Relaxed structures from a DFT study of WCl6 adsorbed on hydroxylated α-Al2O3(0001), with 15.3 bridging OH per nm²

They can include metastable forms and reference structures, such as a clean host or a free molecule. Learned potentials proposed many of the starting structures, and made any amorphous part.

The free adsorbate (6 Cl and 1 W atoms), relaxed in r2SCAN+rVV10:
7
pbc="F F F"
W 0 0 0
Cl -0.65 -0.161 2.191
Cl 0.65 0.161 -2.191
Cl 0.382 -2.259 -0.053
Cl 2.164 0.35 0.668
Cl -2.164 -0.35 -0.668
Cl -0.381 2.259 0.053

A slab (49 Al, 6 Cl, 21 H, 84 O and 1 W atoms), relaxed in r2SCAN+rVV10 with the first 35 atoms held:
161
Lattice="12.5758 0 0 -6.2879 10.891 0 0 0 28" pbc="T T F"
Al 0.001 0 5
Al 8.085 1.556 5
Al 3.594 3.112 5
Al -0.897 4.668 5
Al 7.187 6.224 5
Al 2.696 7.78 5
Al -1.796 9.335 5
O 11.002 0.59 5.137
O 1.299 1.069 5.137
O 3.871 1.453 5.137
O 6.511 2.146 5.137
O 9.383 2.625 5.137
O -0.621 3.009 5.137
O 2.019 3.702 5.137
O 4.892 4.181 5.137
O 7.464 4.565 5.137
O -2.472 5.258 5.137
O 0.401 5.737 5.137
O 2.972 6.121 5.137
O 5.612 6.814 5.137
O -4.091 7.293 5.137
O -1.519 7.677 5.137
O 1.121 8.369 5.137
O 3.994 8.848 5.137
O 6.565 9.233 5.137
O -3.37 9.925 5.137
O -0.498 10.404 5.137
O 2.074 10.789 5.137
Al 5.391 1.038 6.002
Al 0.899 2.594 6.002
Al 8.984 4.149 6.002
Al 4.492 5.705 6.002
Al 0.001 7.261 6.002
Al -4.49 8.817 6.002
Al 3.594 10.373 6.002
Al 2.695 0.519 6.281
Al 10.78 2.075 6.282
Al 6.289 3.631 6.281
Al 1.797 5.187 6.281
Al -2.694 6.742 6.282
Al 5.39 8.299 6.282
Al 0.899 9.854 6.282
O 4.275 0.065 7.281
O 6.789 0.559 7.278
O 9.598 0.933 7.28
O -0.216 1.621 7.281
O 2.297 2.115 7.277
O 5.106 2.489 7.279
O 7.868 3.177 7.281
O 10.382 3.671 7.278
O 0.615 4.045 7.279
O 3.377 4.733 7.28
O 5.89 5.227 7.279
O 8.699 5.6 7.279
O -1.115 6.289 7.28
O 1.399 6.783 7.279
O 4.208 7.156 7.28
O 6.97 7.845 7.282
O -3.093 8.338 7.278
O -0.283 8.712 7.279
O 2.479 9.401 7.281
O 4.992 9.894 7.279
O -4.775 10.268 7.279
Al 3.594 3.11 8.148
Al 8.086 1.554 8.152
Al -0.898 4.667 8.15
Al 7.188 6.222 8.152
Al 2.696 7.779 8.152
Al -1.796 9.334 8.151
Al -6.287 10.889 8.152
Al 5.388 1.038 8.611
Al 0.894 2.594 8.612
Al 8.98 4.149 8.612
Al 4.489 5.707 8.611
Al -0.003 7.263 8.611
Al -4.495 8.816 8.612
Al 3.591 10.373 8.614
O 8.36 0.12 9.465
O 11.186 0.478 9.47
O 1.112 0.964 9.466
O 3.867 1.675 9.46
O 6.695 2.034 9.467
O 9.197 2.52 9.467
O -0.624 3.233 9.463
O 2.203 3.59 9.466
O 4.705 4.076 9.465
O 7.461 4.788 9.463
O -2.289 5.146 9.467
O 0.212 5.633 9.463
O 2.97 6.343 9.464
O 5.795 6.701 9.47
O 8.298 7.187 9.467
O -1.522 7.9 9.463
O 1.305 8.257 9.469
O 3.807 8.743 9.469
O 6.564 9.456 9.466
O -3.187 9.812 9.467
O -0.684 10.299 9.466
Al 2.695 0.515 10.385
Al 10.781 2.073 10.39
Al 6.291 3.629 10.387
Al 1.792 5.186 10.381
Al -2.694 6.741 10.389
Al 5.391 8.296 10.39
Al 0.9 9.852 10.39
Al 12.554 0.02 10.725
Al 8.063 1.575 10.724
Al 3.574 3.127 10.717
Al -0.923 4.688 10.721
Al 7.165 6.244 10.724
Al 2.673 7.799 10.725
Al -1.818 9.352 10.722
O 6.935 0.445 11.61
H 4.824 0.603 11.642
O 9.604 1.099 11.569
O -0.422 1.542 11.63
O 2.451 1.998 11.605
O 5.115 2.655 11.56
O 7.661 3.097 11.628
O -2.045 3.555 11.611
O 0.621 4.215 11.562
O 3.173 4.655 11.616
O 6.041 5.11 11.609
H 3.926 5.272 11.642
O 8.706 5.766 11.568
O -1.322 6.209 11.627
O 1.547 6.665 11.609
O 4.213 7.319 11.572
O 6.762 7.764 11.63
O -2.945 8.224 11.609
O -0.277 8.877 11.568
O 2.271 9.32 11.63
O 5.141 9.777 11.612
O -4.768 10.438 11.573
O -2.216 10.878 11.62
H 0.332 2.157 11.652
H 8.415 3.711 11.652
H -0.569 6.824 11.651
H 7.515 8.379 11.655
H 3.024 9.935 11.653
H 7.319 0.167 12.445
H 2.845 1.717 12.436
H -1.654 3.275 12.442
H 6.432 4.818 12.436
H 1.932 6.384 12.443
H -2.561 7.943 12.443
H 5.532 9.496 12.442
H 9.771 1.352 12.477
H 5.284 2.886 12.473
H 0.786 4.481 12.466
H 8.875 6.012 12.476
H 4.379 7.58 12.478
H -0.107 9.124 12.476
H -4.603 10.705 12.477
Cl 4.403 4.646 14.494
Cl 4.289 1.404 14.597
Cl 1.537 3.121 14.576
W 3.425 3.112 15.88
Cl 5.311 3.064 17.189
Cl 2.572 4.817 17.152
Cl 2.446 1.571 17.27

A slab (49 Al, 6 Cl, 21 H, 84 O and 1 W atoms), relaxed in r2SCAN+rVV10 with the first 35 atoms held:
161
Lattice="12.5758 0 0 -6.2879 10.891 0 0 0 28" pbc="T T F"
Al 0.001 0 5
Al 8.085 1.556 5
Al 3.594 3.112 5
Al -0.897 4.668 5
Al 7.187 6.224 5
Al 2.696 7.78 5
Al -1.796 9.335 5
O 11.002 0.59 5.137
O 1.299 1.069 5.137
O 3.871 1.453 5.137
O 6.511 2.146 5.137
O 9.383 2.625 5.137
O -0.621 3.009 5.137
O 2.019 3.702 5.137
O 4.892 4.181 5.137
O 7.464 4.565 5.137
O -2.472 5.258 5.137
O 0.401 5.737 5.137
O 2.972 6.121 5.137
O 5.612 6.814 5.137
O -4.091 7.293 5.137
O -1.519 7.677 5.137
O 1.121 8.369 5.137
O 3.994 8.848 5.137
O 6.565 9.233 5.137
O -3.37 9.925 5.137
O -0.498 10.404 5.137
O 2.074 10.789 5.137
Al 5.391 1.038 6.002
Al 0.899 2.594 6.002
Al 8.984 4.149 6.002
Al 4.492 5.705 6.002
Al 0.001 7.261 6.002
Al -4.49 8.817 6.002
Al 3.594 10.373 6.002
Al 2.696 0.519 6.281
Al 10.78 2.075 6.281
Al 6.289 3.631 6.281
Al 1.797 5.187 6.281
Al -2.694 6.743 6.281
Al 5.39 8.299 6.281
Al 0.899 9.854 6.281
O 4.275 0.066 7.281
O 6.789 0.559 7.278
O 9.598 0.933 7.279
O -0.216 1.621 7.281
O 2.297 2.115 7.278
O 5.106 2.489 7.279
O 7.868 3.177 7.281
O 10.382 3.671 7.278
O 0.615 4.045 7.279
O 3.377 4.733 7.281
O 5.89 5.227 7.279
O 8.699 5.601 7.279
O -1.115 6.289 7.279
O 1.399 6.783 7.278
O 4.208 7.156 7.279
O 6.97 7.845 7.281
O -3.093 8.339 7.278
O -0.284 8.713 7.279
O 2.479 9.401 7.28
O 4.992 9.894 7.278
O -4.775 10.268 7.279
Al 3.594 3.11 8.149
Al 8.086 1.555 8.151
Al -0.898 4.667 8.15
Al 7.188 6.222 8.152
Al 2.696 7.779 8.151
Al -1.796 9.334 8.152
Al -6.287 10.889 8.15
Al 5.388 1.038 8.612
Al 0.895 2.594 8.611
Al 8.98 4.151 8.612
Al 4.489 5.707 8.611
Al -0.003 7.263 8.611
Al -4.494 8.817 8.612
Al 3.591 10.373 8.612
O 8.36 0.121 9.464
O 11.185 0.477 9.467
O 1.113 0.964 9.466
O 3.867 1.676 9.462
O 6.696 2.034 9.466
O 9.197 2.521 9.466
O -0.624 3.232 9.461
O 2.203 3.59 9.468
O 4.706 4.075 9.466
O 7.461 4.789 9.464
O -2.289 5.146 9.467
O 0.212 5.632 9.461
O 2.969 6.344 9.462
O 5.795 6.701 9.469
O 8.298 7.187 9.467
O -1.522 7.9 9.464
O 1.305 8.259 9.466
O 3.807 8.743 9.467
O 6.563 9.456 9.464
O -3.187 9.813 9.469
O -0.685 10.3 9.467
Al 2.696 0.517 10.388
Al 10.779 2.074 10.386
Al 6.292 3.63 10.387
Al 1.793 5.188 10.383
Al -2.694 6.741 10.389
Al 5.391 8.296 10.39
Al 0.899 9.853 10.389
Al 12.555 0.018 10.721
Al 8.063 1.576 10.723
Al 3.575 3.13 10.719
Al -0.921 4.687 10.721
Al 7.164 6.244 10.725
Al 2.673 7.8 10.723
Al -1.819 9.354 10.724
O 6.937 0.444 11.611
H 4.823 0.599 11.647
O 9.604 1.101 11.57
O -0.42 1.545 11.617
O 2.453 2.003 11.614
H 0.329 2.165 11.635
O 5.117 2.652 11.56
O 7.661 3.097 11.629
O -2.043 3.555 11.612
O 0.623 4.212 11.563
O 3.178 4.662 11.611
O 6.037 5.111 11.609
H 3.928 5.281 11.645
O 8.706 5.765 11.568
O -1.32 6.209 11.627
O 1.543 6.669 11.598
H -0.567 6.823 11.648
O 4.213 7.322 11.569
O 6.762 7.765 11.629
O -2.945 8.223 11.61
O -0.278 8.879 11.568
O 2.271 9.321 11.629
O 5.141 9.78 11.611
O -4.768 10.439 11.571
O -2.22 10.878 11.627
H 8.414 3.712 11.653
H 7.517 8.378 11.653
H 3.024 9.936 11.653
H 7.329 0.16 12.439
H 2.847 1.715 12.441
H -1.648 3.281 12.444
H 6.421 4.827 12.442
H 1.899 6.394 12.447
H -2.556 7.941 12.441
H 5.532 9.495 12.44
H 9.768 1.366 12.474
H 5.309 2.861 12.473
H 0.769 4.488 12.47
H 8.878 6.011 12.476
H 4.377 7.573 12.477
H -0.109 9.129 12.476
H -4.6 10.694 12.477
Cl 0.65 2.251 14.492
Cl 3.535 3.727 14.516
Cl 0.807 5.484 14.726
W 1.719 3.706 15.898
Cl 2.591 1.942 17.074
Cl -0.112 3.721 17.281
Cl 2.77 5.187 17.3

A slab (49 Al, 6 Cl, 21 H, 84 O and 1 W atoms), relaxed in r2SCAN+rVV10 with the first 35 atoms held:
161
Lattice="12.5758 0 0 -6.2879 10.891 0 0 0 28" pbc="T T F"
Al 0.001 0 5
Al 8.085 1.556 5
Al 3.594 3.112 5
Al -0.897 4.668 5
Al 7.187 6.224 5
Al 2.696 7.78 5
Al -1.796 9.335 5
O 11.002 0.59 5.137
O 1.299 1.069 5.137
O 3.871 1.453 5.137
O 6.511 2.146 5.137
O 9.383 2.625 5.137
O -0.621 3.009 5.137
O 2.019 3.702 5.137
O 4.892 4.181 5.137
O 7.464 4.565 5.137
O -2.472 5.258 5.137
O 0.401 5.737 5.137
O 2.972 6.121 5.137
O 5.612 6.814 5.137
O -4.091 7.293 5.137
O -1.519 7.677 5.137
O 1.121 8.369 5.137
O 3.994 8.848 5.137
O 6.565 9.233 5.137
O -3.37 9.925 5.137
O -0.498 10.404 5.137
O 2.074 10.789 5.137
Al 5.391 1.038 6.002
Al 0.899 2.594 6.002
Al 8.984 4.149 6.002
Al 4.492 5.705 6.002
Al 0.001 7.261 6.002
Al -4.49 8.817 6.002
Al 3.594 10.373 6.002
Al 2.696 0.519 6.281
Al 10.78 2.075 6.281
Al 6.289 3.631 6.281
Al 1.797 5.187 6.281
Al -2.694 6.743 6.281
Al 5.391 8.299 6.281
Al 0.899 9.854 6.281
O 4.275 0.066 7.28
O 6.789 0.559 7.278
O 9.598 0.933 7.279
O -0.216 1.621 7.281
O 2.297 2.115 7.278
O 5.106 2.489 7.279
O 7.869 3.177 7.281
O 10.382 3.671 7.278
O 0.615 4.045 7.279
O 3.377 4.733 7.281
O 5.891 5.227 7.278
O 8.699 5.601 7.279
O -1.114 6.288 7.28
O 1.399 6.782 7.278
O 4.208 7.156 7.279
O 6.97 7.845 7.28
O -3.092 8.339 7.277
O -0.283 8.712 7.278
O 2.479 9.401 7.28
O 4.992 9.895 7.278
O -4.775 10.268 7.279
Al -0.898 4.666 8.15
Al -1.796 9.335 8.149
Al 8.086 1.555 8.152
Al 3.594 3.11 8.152
Al 7.187 6.222 8.152
Al 2.696 7.778 8.15
Al -6.287 10.89 8.152
Al 5.387 1.039 8.612
Al 0.896 2.593 8.612
Al 8.979 4.149 8.613
Al 4.49 5.705 8.612
Al -0.003 7.262 8.61
Al -4.494 8.819 8.611
Al 3.591 10.374 8.612
O 8.36 0.121 9.463
O 11.185 0.478 9.469
O 1.112 0.964 9.467
O 3.869 1.677 9.464
O 6.695 2.034 9.469
O 9.197 2.521 9.468
O -0.623 3.232 9.463
O 2.203 3.589 9.467
O 4.705 4.076 9.467
O 7.462 4.788 9.465
O -2.289 5.145 9.468
O 0.215 5.631 9.465
O 2.97 6.343 9.464
O 5.796 6.701 9.468
O 8.297 7.188 9.464
O -1.523 7.9 9.46
O 1.305 8.256 9.467
O 3.808 8.743 9.465
O 6.563 9.456 9.464
O -3.186 9.814 9.465
O -0.684 10.3 9.463
Al 2.697 0.517 10.389
Al 10.78 2.073 10.389
Al 6.289 3.629 10.39
Al 1.799 5.184 10.386
Al -2.697 6.743 10.383
Al 5.393 8.297 10.389
Al 0.899 9.854 10.385
Al 12.554 0.02 10.724
Al 8.062 1.576 10.725
Al 3.572 3.131 10.724
Al -0.917 4.684 10.719
Al 7.165 6.243 10.724
Al 2.675 7.797 10.72
Al -1.818 9.354 10.72
O 6.935 0.442 11.608
O 9.604 1.1 11.569
O -0.423 1.542 11.628
O 2.446 1.999 11.61
H 0.332 2.155 11.65
O 5.113 2.655 11.569
O 7.661 3.097 11.63
O -2.042 3.558 11.614
O 0.624 4.212 11.565
O 3.169 4.654 11.627
O 6.039 5.112 11.61
O 8.708 5.768 11.569
O -1.315 6.217 11.609
O 1.548 6.668 11.61
H -0.565 6.836 11.64
O 4.214 7.322 11.568
O 6.764 7.765 11.628
O -2.947 8.223 11.6
H 7.517 8.379 11.649
O -0.274 8.876 11.559
O 2.279 9.326 11.614
O 5.14 9.779 11.61
H 3.03 9.943 11.643
O -4.768 10.434 11.568
O -2.219 10.874 11.628
H 4.823 0.597 11.654
H 8.413 3.713 11.654
H 3.922 5.268 11.652
H 7.307 0.161 12.447
H 2.834 1.718 12.441
H -1.648 3.27 12.441
H 6.427 4.83 12.442
H 1.934 6.38 12.441
H -2.573 7.961 12.445
H 5.53 9.496 12.441
H 9.77 1.352 12.477
H 5.282 2.904 12.476
H 0.807 4.449 12.474
H 8.872 6.031 12.475
H 4.385 7.565 12.478
H -0.123 9.124 12.472
H -4.598 10.683 12.476
Cl -0.45 5.89 14.523
Cl 1.623 8.379 14.53
Cl -1.574 8.945 14.679
W -0.074 7.675 15.896
Cl 1.42 6.443 17.127
Cl -1.785 6.981 17.26
Cl 0.287 9.472 17.278

A slab (49 Al, 6 Cl, 21 H, 84 O and 1 W atoms), relaxed in r2SCAN+rVV10 with the first 35 atoms held:
161
Lattice="12.5758 0 0 -6.2879 10.891 0 0 0 28" pbc="T T F"
Al 0.001 0 5
Al 8.085 1.556 5
Al 3.594 3.112 5
Al -0.897 4.668 5
Al 7.187 6.224 5
Al 2.696 7.78 5
Al -1.796 9.335 5
O 11.002 0.59 5.137
O 1.299 1.069 5.137
O 3.871 1.453 5.137
O 6.511 2.146 5.137
O 9.383 2.625 5.137
O -0.621 3.009 5.137
O 2.019 3.702 5.137
O 4.892 4.181 5.137
O 7.464 4.565 5.137
O -2.472 5.258 5.137
O 0.401 5.737 5.137
O 2.972 6.121 5.137
O 5.612 6.814 5.137
O -4.091 7.293 5.137
O -1.519 7.677 5.137
O 1.121 8.369 5.137
O 3.994 8.848 5.137
O 6.565 9.233 5.137
O -3.37 9.925 5.137
O -0.498 10.404 5.137
O 2.074 10.789 5.137
Al 5.391 1.038 6.002
Al 0.899 2.594 6.002
Al 8.984 4.149 6.002
Al 4.492 5.705 6.002
Al 0.001 7.261 6.002
Al -4.49 8.817 6.002
Al 3.594 10.373 6.002
Al 2.696 0.519 6.281
Al 10.78 2.075 6.281
Al 6.289 3.631 6.281
Al 1.797 5.187 6.281
Al -2.694 6.742 6.281
Al 5.39 8.299 6.281
Al 0.899 9.854 6.281
O 4.275 0.065 7.281
O 6.789 0.559 7.279
O 9.598 0.933 7.279
O -0.217 1.622 7.279
O 2.298 2.116 7.277
O 5.106 2.489 7.279
O 7.868 3.177 7.281
O 10.382 3.671 7.278
O 0.615 4.045 7.279
O 3.377 4.733 7.28
O 5.891 5.226 7.278
O 8.699 5.601 7.279
O -1.114 6.289 7.281
O 1.399 6.782 7.278
O 4.208 7.156 7.279
O 6.971 7.845 7.281
O -3.092 8.338 7.278
O -0.283 8.713 7.279
O 2.479 9.401 7.28
O 4.992 9.895 7.278
O -4.774 10.268 7.279
Al -1.796 9.334 8.149
Al 0.001 0 8.15
Al 8.086 1.555 8.152
Al 3.594 3.111 8.151
Al -0.897 4.667 8.152
Al 7.187 6.222 8.151
Al 2.697 7.778 8.151
Al 5.388 1.039 8.611
Al 0.895 2.596 8.611
Al 8.981 4.149 8.612
Al 4.489 5.706 8.612
Al -0.001 7.261 8.612
Al -4.494 8.817 8.611
Al 3.591 10.374 8.612
O 8.36 0.121 9.464
O 11.186 0.478 9.467
O 1.111 0.965 9.461
O 3.868 1.676 9.462
O 6.694 2.034 9.469
O 9.197 2.52 9.467
O -0.623 3.233 9.464
O 2.204 3.591 9.466
O 4.706 4.076 9.467
O 7.462 4.788 9.465
O -2.289 5.145 9.469
O 0.214 5.632 9.467
O 2.971 6.344 9.464
O 5.796 6.701 9.467
O 8.3 7.188 9.466
O -1.522 7.9 9.462
O 1.307 8.257 9.466
O 3.808 8.744 9.466
O 6.562 9.456 9.461
O -3.186 9.813 9.468
O -0.683 10.299 9.465
Al 2.691 0.52 10.382
Al 10.781 2.073 10.389
Al 6.29 3.629 10.39
Al 1.798 5.185 10.388
Al -2.693 6.74 10.388
Al 5.39 8.297 10.387
Al 0.903 9.853 10.386
Al 12.554 0.019 10.721
Al 8.063 1.576 10.725
Al 3.571 3.133 10.723
Al -0.92 4.687 10.724
Al 7.166 6.242 10.722
Al 2.674 7.799 10.723
Al -1.813 9.353 10.719
O 6.936 0.443 11.609
H 4.827 0.614 11.644
O 9.605 1.098 11.568
O -0.421 1.541 11.627
O 2.441 2.001 11.598
H 0.333 2.155 11.648
O 5.112 2.654 11.569
O 7.662 3.097 11.629
O -2.046 3.555 11.61
O 0.621 4.212 11.568
O 3.17 4.653 11.629
O 6.04 5.112 11.611
O 8.706 5.772 11.571
O -1.321 6.21 11.627
O 1.548 6.668 11.61
H -0.566 6.822 11.646
O 4.215 7.324 11.569
O 6.766 7.768 11.619
O -2.936 8.226 11.613
H 7.515 8.389 11.639
O -0.272 8.875 11.559
O 2.272 9.32 11.628
O 5.144 9.779 11.611
O -4.766 10.434 11.562
O -2.211 10.885 11.61
H 8.415 3.711 11.653
H 3.923 5.268 11.653
H 3.025 9.936 11.653
H 7.32 0.159 12.442
H 2.795 1.728 12.447
H -1.658 3.273 12.441
H 6.431 4.828 12.441
H 1.939 6.383 12.439
H -2.541 7.939 12.44
H 5.536 9.505 12.444
H 9.776 1.345 12.476
H 5.276 2.905 12.477
H 0.79 4.462 12.476
H 8.874 6.029 12.477
H 4.38 7.586 12.475
H -0.078 9.084 12.472
H -4.619 10.709 12.469
Cl -4.694 8.48 14.514
Cl -1.828 9.992 14.509
Cl 1.709 0.825 14.719
W -3.634 9.961 15.901
Cl -2.732 8.22 17.087
Cl 3.695 0.581 17.278
Cl -5.453 9.965 17.301
